Relaxed structures from a DFT study of an O vacancy near the interface of HfO2/SiO2 on Si(001)

They can include metastable forms and reference structures, such as a clean host or a free molecule. Learned potentials proposed many of the starting structures, and made any amorphous part.

A periodic cell (H4Hf33O129Si122), relaxed in r2SCAN:
288
Lattice="10.8885 0 0 0 10.8885 0 1.0762 -0.3654 37.9438" pbc="T T T"
Si 4.181 3.707 0.21
O 8.494 8.075 0.172
Si 2.146 7.005 0.341
Si 9.63 9.237 0.286
Si 1.915 1.462 0.428
Si 4.304 9.287 0.44
Si 9.422 3.518 0.498
Si 7.328 6.981 0.489
Si 7.782 1.722 0.574
Si 0.422 8.11 1.546
Si 5.859 2.674 1.576
Si 3.186 5.36 1.627
Si 0.335 2.628 1.721
Si 8.486 5.317 1.687
Si 3.102 10.819 1.728
Si 5.811 8.139 1.808
Si 8.672 10.841 1.779
Si 4.512 1.312 3.009
Si 1.732 4.054 2.993
Si 9.937 6.725 2.951
Si 1.706 9.453 3.035
Si 7.109 4.032 3.074
Si 4.483 6.696 3.093
Si 7.206 9.518 3.094
Si 10.003 1.255 3.176
Si 3.104 2.674 4.349
Si 5.821 -0.033 4.433
Si 8.526 2.651 4.397
Si 0.376 5.396 4.377
Si 3.075 8.085 4.387
Si 8.577 8.086 4.366
Si 5.815 5.375 4.483
Si 0.435 10.783 4.501
Si 9.892 4.031 5.749
Si 1.782 1.317 5.783
Si 7.171 1.319 5.786
Si 4.416 4.016 5.78
Si 1.711 6.751 5.761
Si 7.206 6.758 5.779
Si 9.897 9.437 5.787
Si 4.439 9.464 5.76
Si 8.526 -0.067 7.115
Si 0.366 2.666 7.116
Si 5.792 2.668 7.129
Si 3.062 5.398 7.12
Si 8.541 5.381 7.145
Si 0.357 8.084 7.147
Si 5.813 8.114 7.128
Si 3.105 -0.053 7.155
Si 4.461 1.319 8.515
Si 9.868 1.303 8.476
Si 7.14 4.026 8.491
Si 1.704 4.052 8.483
Si 4.431 6.747 8.486
Si 9.879 6.748 8.524
Si 1.709 9.463 8.489
Si 7.169 9.486 8.493
Si 0.307 -0.087 9.83
Si 8.479 2.646 9.845
Si 3.088 2.718 9.832
Si 5.828 -0.038 9.861
Si 0.34 5.381 9.873
Si 5.78 5.384 9.859
Si 3.082 8.119 9.853
Si 8.499 8.116 9.873
Si 1.689 1.323 11.079
Si 9.803 4.033 11.19
Si 1.704 6.763 11.213
Si 7.109 6.764 11.222
Si 4.473 9.488 11.194
Si 7.149 1.302 11.284
Si 4.439 4.047 11.272
Si 9.829 9.479 11.268
Si 3.088 0.033 12.417
Si 11.169 2.599 12.429
Si 8.453 5.408 12.578
Si 3.076 5.457 12.604
Si 5.786 8.13 12.625
Si 11.224 8.11 12.583
Si 8.441 -0.097 12.695
Si 5.792 2.669 12.662
Si 1.624 3.993 13.709
Si 1.77 9.556 13.749
Si 9.878 1.282 13.93
Si 9.834 6.766 13.947
Si 4.386 1.271 13.957
Si 7.11 4.079 14.032
Si 4.344 6.884 14.043
Si 7.093 9.433 14.151
Si 2.704 2.471 15.075
Si 11.034 5.128 15.087
Si 0.643 0.132 15.156
Si 8.814 2.923 15.2
Si 3.363 8.733 15.248
Si 5.928 5.727 15.307
Si 5.192 10.35 15.259
Si 8.318 7.803 15.458
O 1.665 1.324 15.61
O 9.943 4.025 15.694
O 7.148 6.71 15.775
H 0.937 5.748 16.173
O 3.067 3.311 16.419
O 8.233 2.158 16.525
O 11.259 10.195 16.55
H 5.487 -0.118 16.659
O 5.138 5.397 16.698
O 2.563 8.624 16.715
O 8.967 8.099 16.945
Si 1.336 9.327 17.546
O 6.496 3.551 17.849
Si 7.871 2.709 18.004
Si 2.595 3.372 17.966
O 10.046 5.904 17.978
O 1.076 3.974 18.111
Si 5.324 4.636 18.104
Si 9.821 7.497 18.197
O 11.272 8.215 18.237
O 9.224 3.469 18.518
O 2.671 1.89 18.581
O 3.841 4.199 18.628
Si 10.502 4.494 18.659
O 1.979 10.25 18.71
O 7.422 1.513 18.968
O 5.938 5.559 19.283
Si 2.042 0.759 19.532
O 9.019 7.745 19.616
O 11.415 1.27 19.866
O 6.607 10.095 19.984
O 10.687 4.768 20.232
Si 7.485 0.562 20.26
O 9.081 0.272 20.45
Si 6.313 5.202 20.818
O 2.883 0.603 20.896
Si 10.352 1.053 21.042
O 7.756 4.554 21.118
Si 9.144 8.011 21.216
Hf 5.918 8.834 21.316
O 5.196 4.183 21.445
O 6.287 6.683 21.503
O 7.02 1.236 21.645
O 10.285 8.998 21.608
O 3.173 5.791 21.677
Hf 9.654 4.495 21.828
O 9.975 2.441 21.88
O 4.062 8.267 21.885
O 7.785 8.579 22.021
O 9.259 6.606 22.078
O 2.755 3.178 22.174
Si 3.801 4.394 22.204
O 1.467 7.729 22.162
O 11.022 0.324 22.328
Si 2.933 7.22 22.379
O 5.325 10.31 22.576
Hf 3.055 1.076 22.809
Hf 11.504 9.271 23.134
O 11.206 4.852 23.158
Hf 7.497 6.666 23.316
O 2.509 9.988 23.306
Hf 6.491 0.901 23.53
O 4.815 2.004 23.572
O 1.504 1.862 23.764
O 6.378 5.051 23.835
Hf 10.346 1.588 23.937
O 3.75 4.627 23.864
O 8.77 4.906 23.949
O 8.319 2.04 24
O 5.796 7.658 24.028
O 3.263 7.24 24.057
Hf 4.361 9.237 24.133
Hf 1.752 3.873 24.197
Hf 10.331 6.079 24.736
O 11.371 7.87 24.669
O 10.509 10.646 24.709
O 8.626 7.497 24.776
O 6.128 10.204 24.89
Hf 7.415 3.657 25.025
Hf 4.942 5.972 24.991
O 3.628 0.4 25.057
O 10.886 3.112 25.259
O 6.486 1.727 25.545
O 1.275 5.525 25.488
Hf 4.439 2.26 25.718
O 2.614 3.062 25.926
O 5.492 4.065 25.94
Hf 2.07 7.36 26.023
O 3.612 8.83 26.029
O 6.574 6.344 26.334
O 3.669 6.058 26.532
O 8.486 9.804 26.532
O 9.649 6.031 26.594
Hf 6.721 -0.175 26.755
O 1.326 0.825 26.815
Hf 8.189 7.632 26.773
Hf 10.411 10.472 26.765
O 7.87 3.821 26.931
O 1.178 9.167 26.858
Hf 2.901 10.533 26.904
O 9.781 1.494 27.05
Hf 0.814 2.767 27.167
O 4.569 0.973 27.362
O 6.317 8.911 27.553
Hf 6.377 4.986 27.896
O 9.873 7.974 27.998
O 1.868 6.966 28.087
O 7.125 1.194 28.208
O 10.26 3.964 28.188
O 2.092 3.864 28.339
Hf 8.742 2.555 28.39
O 4.764 3.755 28.461
Hf 3.279 5.513 28.534
O 7.891 6.247 28.546
Hf 9.822 5.903 28.747
O 10.499 10.362 28.83
O 5.114 6.467 28.887
O 2.642 9.844 28.866
Hf 11.617 8.553 28.958
Hf 5.441 1.938 29.211
O 11.662 1.921 29.301
O 7.123 3.503 29.424
Hf 5.643 8.432 29.391
O 5.27 10.595 29.703
O 3.552 1.6 29.892
O 10.944 6.98 30.106
Hf 2.168 3.024 30.218
O 9.136 1.959 30.291
O 7.333 8.464 30.274
O 2.791 5.098 30.425
Hf 10.757 0.524 30.519
O 9.348 4.773 30.65
Hf 3.468 10.454 30.559
O 11.682 9.393 30.848
O 4.221 8.554 30.854
O 5.684 2.536 31.321
Hf 7.727 3.279 31.409
O 1.678 0.907 31.655
O 11.693 3.743 31.656
Si 10.343 4.617 31.903
Si 7.566 8.502 31.873
O 9.727 -0.014 32.119
O 6.915 5.002 32.118
Hf 11.005 7.934 32.116
O 3.28 3.337 32.151
O 2.212 7.18 32.211
O 8.999 7.89 32.201
O 7.283 9.99 32.433
Si 4.581 2.475 32.539
Hf 2.297 5.166 32.494
O 6.261 7.661 32.481
O 4.043 0.932 32.596
O 11.025 5.878 32.626
O 7.741 1.705 32.669
O 2.878 9.774 32.69
Si 8.35 0.237 32.899
O 9.362 3.77 32.938
Hf 3.845 7.961 32.904
Si 2.507 0.428 33
O 4.566 5.969 32.985
Si 6.208 6.088 33.045
O 11.146 8.769 33.926
O 4.958 2.855 34.062
O 1.988 0.81 34.441
O 2.26 5.173 34.445
O 8.591 0.003 34.5
O 7.221 3.813 34.494
Si 8.824 3.783 34.505
O 6.953 6.371 34.483
O 3.22 7.637 34.774
O 9.283 5.172 35.143
Si 6.066 2.963 35.23
O 9.23 2.446 35.285
O 9.146 7.749 35.303
Si 2.302 6.454 35.434
Si 10.715 8.211 35.371
Si 8.255 6.415 35.457
Si 8.297 1.124 35.601
O 6.714 1.531 35.605
O 11.667 6.95 35.721
Si 1.193 0.882 35.917
O 5.622 3.728 36.585
O 10.945 9.266 36.629
O 2.828 5.934 36.879
O 2.415 0.486 36.955
O 7.735 6.231 36.983
O 8.64 0.599 37.066
H 10.905 3.557 37.072
H 6.034 9.53 37.194
O 4.095 2.219 37.933
O 4.298 7.801 37.868

A periodic cell (H4Hf33O129Si122), relaxed in r2SCAN:
288
Lattice="10.8885 0 0 0 10.8885 0 1.0762 -0.3654 37.9438" pbc="T T T"
Si 4.08 3.299 0.168
O 8.41 8.156 0.166
Si 9.559 9.305 0.262
Si 2.056 7.17 0.369
Si 4.261 9.399 0.448
Si 2.135 1.871 0.48
Si 9.437 3.575 0.504
Si 7.271 7.032 0.479
Si 7.833 1.735 0.579
O 3.926 4.816 0.713
Si 5.873 2.591 1.574
Si 0.337 8.233 1.556
Si 3.071 0.079 1.709
Si 8.459 5.379 1.67
Si 8.691 0.002 1.812
Si 0.381 2.779 1.763
Si 3.032 5.646 1.819
Si 5.764 8.221 1.81
Si 7.056 4.089 3.03
Si 9.895 6.796 2.959
Si 1.666 9.582 3.016
Si 4.509 1.345 3.066
Si 1.692 4.189 3.107
Si 7.182 9.583 3.102
Si 10.024 1.349 3.173
Si 4.453 6.869 3.202
Si 8.504 2.738 4.376
Si 3.105 2.758 4.378
Si 0.318 5.513 4.447
Si 3.025 8.246 4.436
Si 8.546 8.154 4.381
Si 0.417 -0.013 4.525
Si 5.81 0.014 4.481
Si 5.796 5.448 4.483
Si 1.772 1.4 5.806
Si 7.166 1.401 5.79
Si 4.407 4.101 5.803
Si 9.845 4.109 5.774
Si 7.184 6.821 5.796
Si 1.683 6.865 5.793
Si 9.875 9.514 5.794
Si 4.412 9.56 5.823
Si 8.509 0.01 7.125
Si 0.341 2.744 7.128
Si 5.782 2.746 7.142
Si 3.041 5.485 7.13
Si 5.787 8.174 7.149
Si 3.084 0.044 7.201
Si 8.51 5.455 7.177
Si 0.328 8.177 7.179
Si 4.451 1.405 8.541
Si 9.853 1.373 8.49
Si 1.683 4.132 8.49
Si 7.118 4.096 8.519
Si 4.41 6.813 8.511
Si 9.858 6.823 8.545
Si 1.688 9.545 8.52
Si 7.15 9.556 8.5
Si 3.069 2.8 9.845
Si 0.285 -0.012 9.855
Si 5.812 0.029 9.875
Si 8.462 2.71 9.862
Si 5.756 5.449 9.884
Si 0.322 5.452 9.886
Si 3.061 8.187 9.873
Si 8.477 8.187 9.887
Si 1.676 1.395 11.091
Si 9.79 4.096 11.201
Si 1.686 6.826 11.229
Si 7.092 6.83 11.236
Si 4.46 9.55 11.207
Si 7.134 1.362 11.299
Si 4.418 4.112 11.295
Si 9.808 9.543 11.284
Si 3.073 0.096 12.422
Si 11.155 2.663 12.442
Si 3.054 5.516 12.623
Si 8.439 5.469 12.585
Si 5.77 8.19 12.642
Si 11.204 8.17 12.595
Si 8.421 -0.038 12.713
Si 5.773 2.725 12.673
Si 1.609 4.047 13.729
Si 1.76 9.612 13.752
Si 9.87 1.334 13.936
Si 4.372 1.32 13.966
Si 7.1 4.131 14.034
Si 9.819 6.819 13.958
Si 4.333 6.932 14.055
Si 7.078 9.489 14.172
Si 2.69 2.514 15.083
Si 11.017 5.18 15.103
Si 0.631 0.176 15.164
Si 8.801 2.971 15.201
Si 3.35 8.775 15.246
Si 5.916 5.766 15.316
Si 5.173 10.4 15.274
Si 8.301 7.848 15.469
O 1.649 1.371 15.624
O 9.924 4.076 15.705
O 7.127 6.759 15.784
H 0.918 5.801 16.189
O 3.07 3.345 16.426
O 8.213 2.19 16.512
O 11.244 10.225 16.55
H 5.459 -0.063 16.675
O 5.143 5.407 16.708
O 2.537 8.635 16.701
O 8.955 8.123 16.956
Si 1.319 9.345 17.537
O 6.466 3.53 17.876
Si 7.858 2.71 18.004
Si 2.588 3.391 17.97
O 10.04 5.917 17.981
O 1.063 3.98 18.101
Si 5.314 4.641 18.112
Si 9.81 7.508 18.2
O 11.256 8.237 18.238
O 9.208 3.481 18.512
O 2.679 1.907 18.58
O 3.825 4.227 18.638
Si 10.491 4.5 18.654
O 1.986 10.262 18.689
O 7.442 1.488 18.952
O 5.944 5.56 19.286
Si 2.055 0.764 19.519
O 9.004 7.738 19.618
O 11.427 1.271 19.855
O 6.63 10.064 19.964
Si 7.504 0.533 20.241
O 10.687 4.759 20.227
O 9.101 0.245 20.433
Si 6.326 5.174 20.814
O 2.901 0.583 20.876
Si 10.369 1.028 21.028
O 7.767 4.517 21.103
Si 9.142 7.984 21.219
Hf 5.934 8.798 21.291
O 5.21 4.148 21.43
O 6.306 6.65 21.508
O 7.036 1.2 21.627
O 10.29 8.964 21.604
O 3.186 5.749 21.664
Hf 9.661 4.465 21.824
O 9.988 2.41 21.873
O 4.086 8.222 21.89
O 7.788 8.557 22.028
O 9.258 6.575 22.071
O 1.485 7.692 22.137
O 2.766 3.139 22.161
Si 3.814 4.352 22.19
O 11.047 0.291 22.305
Si 2.946 7.176 22.367
O 5.343 10.265 22.555
Hf 3.066 1.032 22.793
O 11.22 4.818 23.149
Hf 11.52 9.228 23.119
Hf 7.506 6.627 23.321
O 2.523 9.944 23.282
Hf 6.509 0.854 23.511
O 4.831 1.958 23.549
O 1.519 1.821 23.753
O 6.392 5.003 23.823
Hf 10.362 1.547 23.92
O 3.765 4.58 23.852
O 8.783 4.863 23.938
O 8.335 1.994 23.984
O 3.272 7.189 24.046
O 5.807 7.606 24.041
Hf 4.375 9.187 24.11
Hf 1.765 3.831 24.183
O 11.39 7.814 24.648
Hf 10.344 6.03 24.737
O 10.522 10.596 24.677
O 8.647 7.451 24.775
O 6.146 10.152 24.87
O 3.644 0.347 25.027
Hf 7.428 3.607 25.01
Hf 4.956 5.917 24.988
O 10.899 3.071 25.244
O 6.501 1.674 25.524
O 1.291 5.474 25.484
Hf 4.453 2.207 25.686
O 2.63 3.013 25.911
O 5.507 4.007 25.925
Hf 2.091 7.305 26.008
O 3.634 8.78 26.01
O 6.6 6.278 26.324
O 3.69 6.003 26.531
O 8.507 9.753 26.509
O 9.659 5.969 26.594
Hf 6.736 -0.242 26.734
Hf 10.432 10.421 26.729
O 1.341 0.773 26.781
Hf 8.204 7.58 26.77
O 1.19 9.107 26.826
O 7.889 3.767 26.915
Hf 2.913 10.478 26.878
O 9.799 1.442 27.018
Hf 0.834 2.715 27.15
O 4.582 0.915 27.328
O 6.366 8.832 27.541
Hf 6.396 4.93 27.892
O 9.88 7.907 27.996
O 1.894 6.914 28.076
O 7.142 1.135 28.176
O 10.273 3.906 28.18
O 2.106 3.811 28.33
Hf 8.759 2.498 28.36
O 4.781 3.703 28.446
Hf 3.294 5.458 28.541
O 7.894 6.203 28.558
Hf 9.826 5.838 28.748
O 2.643 9.79 28.83
O 10.522 10.296 28.787
O 5.138 6.402 28.89
Hf 11.631 8.483 28.932
Hf 5.449 1.88 29.153
O 11.669 1.862 29.271
O 7.154 3.449 29.402
Hf 5.705 8.363 29.39
O 5.287 10.507 29.64
O 3.558 1.537 29.852
O 10.961 6.904 30.09
Hf 2.168 2.959 30.207
O 9.152 1.882 30.266
O 7.382 8.483 30.3
O 2.797 5.022 30.429
Hf 10.765 0.441 30.473
Hf 3.502 10.373 30.512
O 9.366 4.689 30.667
O 4.253 8.483 30.825
O 11.705 9.314 30.813
O 5.739 2.38 31.235
Hf 7.771 3.158 31.39
O 1.635 0.855 31.65
O 11.71 3.662 31.683
Si 10.358 4.544 31.929
Si 7.594 8.401 31.901
O 9.68 -0.202 31.986
O 3.334 3.242 32.123
Hf 11.024 7.857 32.097
O 6.884 4.81 32.175
O 2.232 7.083 32.194
O 9.017 7.752 32.2
O 4.044 0.791 32.439
Si 4.618 2.324 32.422
O 6.276 7.509 32.408
Hf 2.337 5.073 32.526
O 11.05 5.806 32.638
O 2.85 9.674 32.64
O 7.298 9.838 32.592
O 7.802 1.583 32.669
Si 8.405 0.107 32.903
Si 2.506 0.336 32.934
Hf 3.856 7.879 32.873
O 9.344 3.719 32.962
O 4.557 5.87 32.981
Si 6.203 5.964 33.038
O 5.082 2.594 33.927
O 11.151 8.723 33.893
O 2.134 0.75 34.428
O 8.865 -0.086 34.465
Si 8.839 3.713 34.547
O 2.267 5.141 34.482
O 6.966 6.285 34.458
O 7.233 3.692 34.684
O 3.252 7.578 34.745
Si 6.109 2.639 35.155
O 9.283 5.117 35.169
O 9.35 2.375 35.267
O 9.152 7.702 35.277
Si 8.257 6.371 35.447
Si 10.711 8.206 35.353
O 6.87 1.252 35.455
Si 2.312 6.439 35.454
Si 8.481 1.01 35.564
O 11.683 6.966 35.725
Si 2.693 -0.046 35.817
O 5.346 3.079 36.491
O 10.898 9.289 36.6
O 2.628 1.173 36.895
O 2.825 5.998 36.934
O 7.711 6.241 36.97
O 8.781 0.583 37.068
H 10.926 3.551 37.063
H 6.016 9.622 37.204
O 4.228 7.941 37.873

A periodic cell (H4Hf33O129Si122), relaxed in r2SCAN:
288
Lattice="10.8885 0 0 0 10.8885 0 1.0762 -0.3654 37.9438" pbc="T T T"
Si 2.585 1.716 0.21
O 8.462 8.093 0.192
Si 4.091 3.579 0.271
Si 2.157 7.031 0.336
Si 9.583 9.272 0.271
Si 9.31 3.607 0.53
Si 7.29 7.008 0.498
Si 4.365 9.289 0.456
Si 7.756 1.751 0.596
O 1.016 2.02 0.553
Si 0.417 8.16 1.514
Si 5.85 2.701 1.624
Si 3.159 5.343 1.621
Si 3.223 0.006 1.689
Si 8.435 5.389 1.723
Si 8.659 -0.017 1.799
Si 0.2 2.777 1.774
Si 5.811 8.145 1.849
Si 9.941 6.777 2.949
Si 1.709 4.093 3.026
Si 1.716 9.546 2.96
Si 4.55 1.336 3.074
Si 7.097 4.072 3.107
Si 4.457 6.701 3.094
Si 7.205 9.545 3.118
Si 9.98 1.291 3.204
Si 3.058 8.145 4.348
Si 3.095 2.698 4.367
Si 8.513 2.693 4.426
Si 0.359 5.446 4.396
Si 8.584 8.121 4.381
Si 5.841 -0.012 4.483
Si 5.796 5.41 4.508
Si 0.446 10.82 4.489
Si 1.776 1.346 5.796
Si 7.179 1.354 5.821
Si 4.405 4.044 5.798
Si 9.885 4.07 5.768
Si 1.709 6.809 5.754
Si 7.203 6.792 5.789
Si 4.429 9.487 5.766
Si 9.912 9.473 5.788
Si 8.542 -0.035 7.129
Si 0.363 2.699 7.127
Si 5.784 2.7 7.148
Si 3.055 5.443 7.12
Si 5.808 8.143 7.137
Si 3.1 -0.025 7.164
Si 8.532 5.415 7.16
Si 0.356 8.12 7.157
Si 4.455 1.345 8.526
Si 9.873 1.336 8.493
Si 1.701 4.091 8.486
Si 7.134 4.057 8.506
Si 4.429 6.776 8.496
Si 9.877 6.781 8.532
Si 1.708 9.494 8.503
Si 7.17 9.517 8.496
Si 0.309 -0.056 9.845
Si 3.084 2.752 9.836
Si 5.829 -0.01 9.868
Si 8.476 2.675 9.857
Si 0.336 5.412 9.88
Si 5.776 5.413 9.872
Si 3.081 8.147 9.863
Si 8.496 8.147 9.879
Si 1.69 1.355 11.088
Si 9.802 4.061 11.197
Si 1.702 6.79 11.22
Si 7.109 6.793 11.229
Si 4.475 9.515 11.201
Si 7.147 1.329 11.292
Si 4.436 4.073 11.281
Si 9.827 9.507 11.275
Si 3.09 0.062 12.421
Si 11.167 2.627 12.436
Si 8.453 5.435 12.584
Si 3.072 5.481 12.611
Si 11.221 8.136 12.589
Si 5.786 8.156 12.634
Si 8.438 -0.071 12.703
Si 5.789 2.694 12.669
Si 1.623 4.017 13.719
Si 1.772 9.581 13.75
Si 9.879 1.305 13.934
Si 4.386 1.293 13.964
Si 7.111 4.102 14.035
Si 9.833 6.79 13.954
Si 4.345 6.905 14.048
Si 7.093 9.458 14.16
Si 2.702 2.49 15.08
Si 11.032 5.151 15.096
Si 0.643 0.151 15.159
Si 8.814 2.944 15.202
Si 3.363 8.752 15.248
Si 5.927 5.745 15.312
Si 5.191 10.372 15.267
Si 8.316 7.824 15.463
O 1.663 1.344 15.617
O 9.941 4.047 15.7
O 7.144 6.732 15.78
H 0.935 5.77 16.182
O 3.071 3.327 16.424
O 8.229 2.172 16.52
O 11.257 10.207 16.549
H 5.484 -0.095 16.668
O 5.143 5.403 16.702
O 2.557 8.63 16.709
O 8.966 8.112 16.95
Si 1.333 9.335 17.542
O 6.485 3.543 17.859
Si 7.867 2.711 18.005
Si 2.594 3.382 17.969
O 10.045 5.912 17.979
O 1.072 3.979 18.109
Si 5.322 4.64 18.107
Si 9.82 7.504 18.199
O 11.27 8.224 18.237
O 9.219 3.476 18.517
O 2.674 1.9 18.583
O 3.836 4.213 18.632
Si 10.498 4.499 18.657
O 1.985 10.257 18.701
O 7.431 1.504 18.962
O 5.943 5.561 19.284
Si 2.047 0.763 19.527
O 9.016 7.746 19.617
O 11.419 1.27 19.861
O 6.615 10.084 19.976
O 10.687 4.767 20.231
Si 7.492 0.552 20.253
O 9.088 0.263 20.446
Si 6.317 5.192 20.816
O 2.889 0.596 20.889
Si 10.358 1.045 21.037
O 7.759 4.54 21.113
Si 9.142 8.003 21.218
Hf 5.922 8.821 21.306
O 5.199 4.171 21.437
O 6.293 6.671 21.504
O 7.023 1.224 21.637
O 10.285 8.987 21.61
O 3.175 5.776 21.671
Hf 9.656 4.485 21.826
O 9.98 2.431 21.877
O 4.069 8.251 21.886
O 7.784 8.572 22.022
O 9.257 6.596 22.073
O 2.757 3.164 22.167
Si 3.804 4.379 22.196
O 1.471 7.716 22.154
O 11.032 0.313 22.319
Si 2.935 7.205 22.375
O 5.33 10.293 22.568
Hf 3.056 1.061 22.803
Hf 11.509 9.256 23.131
O 11.21 4.842 23.155
Hf 7.499 6.653 23.317
O 2.514 9.972 23.297
Hf 6.496 0.884 23.521
O 4.819 1.986 23.563
O 1.508 1.849 23.76
O 6.381 5.034 23.825
Hf 10.351 1.574 23.931
O 3.754 4.61 23.858
O 8.774 4.892 23.944
O 8.324 2.023 23.992
O 5.799 7.64 24.031
O 3.265 7.222 24.053
Hf 4.364 9.219 24.124
Hf 1.756 3.859 24.192
Hf 10.336 6.062 24.737
O 11.379 7.85 24.665
O 10.515 10.629 24.699
O 8.636 7.483 24.772
O 6.131 10.186 24.882
O 3.628 0.382 25.046
Hf 7.42 3.639 25.015
Hf 4.946 5.952 24.986
O 10.889 3.099 25.253
O 6.491 1.707 25.535
O 1.28 5.507 25.488
Hf 4.442 2.24 25.705
O 2.618 3.045 25.92
O 5.498 4.043 25.928
Hf 2.076 7.34 26.021
O 3.619 8.812 26.024
O 6.586 6.317 26.321
O 3.676 6.037 26.531
O 8.493 9.793 26.519
O 9.652 6.01 26.594
Hf 6.722 -0.197 26.745
O 1.33 0.808 26.805
Hf 8.193 7.618 26.766
O 1.179 9.146 26.85
Hf 10.417 10.456 26.755
O 7.88 3.8 26.92
Hf 2.902 10.513 26.895
O 9.788 1.479 27.038
Hf 0.816 2.748 27.159
O 4.575 0.948 27.345
O 6.345 8.87 27.533
Hf 6.383 4.962 27.883
O 9.871 7.953 27.996
O 1.876 6.947 28.088
O 7.132 1.179 28.19
O 10.263 3.945 28.189
O 2.094 3.835 28.339
Hf 8.749 2.536 28.381
O 4.768 3.73 28.438
Hf 3.278 5.485 28.534
O 7.884 6.236 28.545
Hf 9.815 5.88 28.748
O 10.498 10.341 28.817
O 5.123 6.428 28.881
O 2.63 9.832 28.857
Hf 11.613 8.529 28.953
Hf 5.446 1.928 29.181
O 11.65 1.896 29.299
O 7.131 3.488 29.41
Hf 5.681 8.384 29.37
O 5.297 10.552 29.657
O 3.555 1.576 29.865
O 10.94 6.949 30.099
Hf 2.159 2.989 30.218
O 9.126 1.927 30.287
O 7.355 8.458 30.283
O 2.794 5.057 30.425
Hf 10.748 0.488 30.515
Hf 3.515 10.424 30.521
O 9.342 4.738 30.662
O 4.24 8.509 30.806
O 11.653 9.364 30.842
O 5.697 2.498 31.279
Hf 7.736 3.229 31.402
O 1.651 0.901 31.665
O 11.686 3.711 31.668
Si 10.332 4.584 31.922
Si 7.566 8.461 31.885
O 9.691 -0.063 32.09
O 3.289 3.293 32.15
Hf 10.998 7.9 32.115
O 6.904 4.919 32.159
O 2.211 7.136 32.182
O 8.993 7.837 32.21
O 4.068 0.875 32.495
Si 4.598 2.425 32.497
Hf 2.296 5.124 32.502
O 6.256 7.595 32.454
O 7.267 9.933 32.483
O 11.018 5.847 32.635
O 2.891 9.733 32.62
O 7.731 1.664 32.684
Hf 3.856 7.913 32.845
Si 8.341 0.193 32.913
Si 2.533 0.39 32.946
O 9.338 3.744 32.958
O 4.558 5.919 32.979
Si 6.201 6.033 33.054
O 11.131 8.759 33.911
O 5 2.757 34.018
O 2.241 5.203 34.449
O 8.631 -0.038 34.508
O 2.165 0.731 34.453
Si 8.814 3.743 34.536
O 6.948 6.336 34.484
O 7.21 3.77 34.621
O 3.245 7.646 34.728
Si 6.037 2.855 35.25
O 9.278 5.139 35.163
O 9.27 2.397 35.279
O 9.14 7.715 35.285
Si 2.311 6.493 35.424
Si 10.691 8.236 35.37
Si 8.25 6.386 35.461
Si 8.332 1.082 35.609
O 6.74 1.444 35.608
O 11.693 7.017 35.748
Si 2.59 -0.108 35.858
O 3.622 0.984 36.538
O 5.452 3.529 36.597
O 10.82 9.308 36.619
O 2.865 5.979 36.859
O 7.72 6.227 36.989
O 8.681 0.606 37.089
H 10.9 3.558 37.116
H 6.106 9.488 37.194
O 4.32 7.83 37.904
